Relaxed structures: Cmc21 Si2N2O(110) on Pnma Ca2Sn(100)

2 cells of Si2N2O(110) on 1 of Ca2Sn(100), with [1-10] along [010]; the film is strained by −1.7% and −3.4% in the plane and +1.5% along its normal. The learned potential PET-MAD placed the film on the substrate, for up to three pairs of terminations. DFT then relaxed up to 6 Å on each side of the interface, with the rest of the substrate held and the rest of the film rigid, and the same atoms of each slab alone.

The interface (24 Ca, 32 N, 16 O, 32 Si and 12 Sn atoms), relaxed in r2SCAN+rVV10:
116
Lattice="5.0405 0 0 0 9.5314 0 0 0 56" pbc="T T F"
Ca 1.26 7.791 7.548
Ca 1.258 3.996 8.032
Sn 3.782 5.948 8.681
Sn 1.26 1.107 9.096
Ca 3.781 9.007 9.787
Ca 3.786 3.029 10.674
Ca 1.264 6.538 11.136
Ca 1.26 0.686 12.234
Sn 1.26 3.724 12.945
Sn 3.78 8.49 12.938
Ca 3.78 5.442 13.677
Ca 3.78 1.751 14.74
Ca 1.26 7.78 15.097
Ca 1.26 4.089 16.16
Sn 1.26 1.042 16.899
Sn 3.78 5.807 16.892
Ca 3.78 8.855 17.63
Ca 3.78 3.015 18.693
Ca 1.26 6.517 19.051
Ca 1.26 0.676 20.114
Sn 3.78 8.49 20.846
Sn 1.26 3.724 20.852
Ca 3.78 5.442 21.584
Ca 3.78 1.751 22.647
Ca 1.26 7.78 23.005
Ca 1.26 4.089 24.068
Sn 1.26 1.042 24.806
Sn 3.78 5.807 24.799
Ca 3.813 8.866 25.48
Ca 3.688 3.066 26.64
Ca 1.209 6.515 26.994
Ca 1.206 0.667 28.125
Sn 1.122 3.787 28.539
Sn 3.943 8.279 28.587
Ca 3.457 5.487 30.18
Ca 3.446 1.156 30.614
Si 0.577 3.301 30.969
Si 0.335 8.037 30.978
N 0.735 1.614 31.104
N 0.516 6.38 31.185
O 3.99 3.59 31.568
O 4.033 8.651 31.803
N 1.486 8.81 32.118
N 1.487 4.071 32.252
Si 1.181 0.91 32.56
Si 1.177 5.737 32.575
Si 2.905 3.341 32.816
Si 2.87 8.112 32.804
N 2.73 1.639 33.036
N 2.754 6.412 32.999
O 0.22 1.117 33.865
O 0.256 5.936 33.921
Si 3.705 0.918 34.281
N 3.352 4.039 34.31
Si 3.731 5.716 34.267
N 3.251 8.803 34.332
N 3.417 1.659 35.806
N 3.405 6.417 35.807
Si 3.066 3.331 35.853
Si 3.055 8.087 35.864
O 1.559 3.626 36.373
O 1.559 8.391 36.373
N 4.094 4.048 37.015
N 4.094 8.813 37.015
Si 3.895 0.946 37.304
Si 3.895 5.712 37.304
Si 0.503 3.326 37.558
Si 0.503 8.092 37.558
N 0.304 1.663 37.848
N 0.304 6.429 37.848
O 2.844 1.247 38.495
O 2.844 6.013 38.495
Si 1.343 0.943 39.005
N 0.997 4.039 39.046
Si 1.343 5.709 39.005
N 0.997 8.805 39.046
N 1.149 1.657 40.553
Si 0.807 3.328 40.596
N 1.149 6.423 40.553
Si 0.807 8.094 40.596
O 4.349 3.626 41.111
O 4.349 8.391 41.111
N 1.843 4.048 41.754
N 1.843 8.813 41.754
Si 1.644 0.946 42.042
Si 1.644 5.712 42.042
Si 3.293 3.326 42.296
Si 3.293 8.092 42.296
N 3.094 1.663 42.587
N 3.094 6.429 42.587
O 0.593 1.247 43.233
O 0.593 6.013 43.233
Si 4.13 0.94 43.739
Si 4.13 5.706 43.739
N 3.794 4.035 43.78
N 3.794 8.801 43.78
N 3.89 1.649 45.287
Si 3.532 3.325 45.32
N 3.89 6.415 45.287
Si 3.532 8.091 45.32
O 1.998 3.609 45.746
O 1.998 8.374 45.746
N 4.556 4.035 46.506
N 4.556 8.801 46.506
Si 4.415 0.943 46.761
Si 4.415 5.709 46.761
Si 1.015 3.351 47.046
Si 1.015 8.117 47.046
N 0.839 1.661 47.245
N 0.839 6.427 47.245
O 3.401 1.367 47.992
O 3.401 6.133 47.992
Si 1.938 0.746 48.089
Si 1.938 5.511 48.089
N 1.593 3.997 48.473
N 1.593 8.763 48.473

The strained slab of Cmc21 Si2N2O(110) alone (32 N, 16 O and 32 Si atoms), relaxed in r2SCAN+rVV10:
80
Lattice="5.0405 0 0 0 9.5314 0 0 0 30.72" pbc="T T F"
N 0.569 1.647 6.678
N 0.569 6.412 6.678
Si 0.225 3.161 7.055
Si 0.225 7.926 7.055
O 3.803 3.778 7.162
O 3.803 8.544 7.161
N 1.33 4.075 7.893
N 1.329 8.841 7.893
Si 1.149 1 8.101
Si 1.149 5.765 8.101
Si 2.789 3.355 8.392
Si 2.789 8.121 8.392
N 2.651 1.683 8.644
N 2.651 6.448 8.644
O 0.167 1.239 9.403
O 0.167 6.005 9.404
Si 3.672 0.971 9.832
Si 3.672 5.737 9.832
N 3.306 4.059 9.867
N 3.306 8.825 9.867
N 3.41 1.679 11.375
Si 3.071 3.351 11.419
N 3.41 6.445 11.375
Si 3.071 8.117 11.419
O 1.57 3.652 11.931
O 1.57 8.418 11.931
N 4.105 4.074 12.574
N 4.105 8.84 12.574
Si 3.906 0.973 12.863
Si 3.906 5.739 12.863
Si 0.515 3.353 13.116
Si 0.515 8.118 13.116
N 0.316 1.69 13.407
N 0.316 6.456 13.407
O 2.855 1.274 14.053
O 2.855 6.039 14.053
Si 1.354 0.97 14.563
N 1.008 4.065 14.605
Si 1.354 5.736 14.563
N 1.008 8.831 14.605
N 1.16 1.683 16.112
N 1.16 6.449 16.112
Si 0.819 3.354 16.154
Si 0.819 8.12 16.154
O 4.36 3.652 16.67
O 4.36 8.418 16.67
N 1.854 4.074 17.312
N 1.854 8.84 17.312
Si 1.655 0.973 17.601
Si 1.655 5.739 17.601
Si 3.304 3.353 17.855
Si 3.304 8.118 17.855
N 3.105 1.69 18.145
N 3.105 6.456 18.145
O 0.604 1.274 18.792
O 0.604 6.039 18.792
Si 4.142 0.967 19.297
N 3.805 4.062 19.338
Si 4.142 5.732 19.297
N 3.805 8.828 19.338
N 3.902 1.676 20.846
N 3.902 6.441 20.846
Si 3.543 3.352 20.879
Si 3.543 8.117 20.879
O 2.009 3.635 21.305
O 2.009 8.401 21.305
N 4.567 4.062 22.064
N 4.567 8.828 22.064
Si 4.426 0.97 22.319
Si 4.426 5.736 22.319
Si 1.026 3.378 22.604
Si 1.026 8.143 22.604
N 0.85 1.688 22.803
N 0.85 6.453 22.803
Si 1.949 0.772 23.647
O 3.412 1.394 23.55
Si 1.949 5.538 23.647
O 3.412 6.159 23.55
N 1.604 4.024 24.031
N 1.604 8.79 24.031
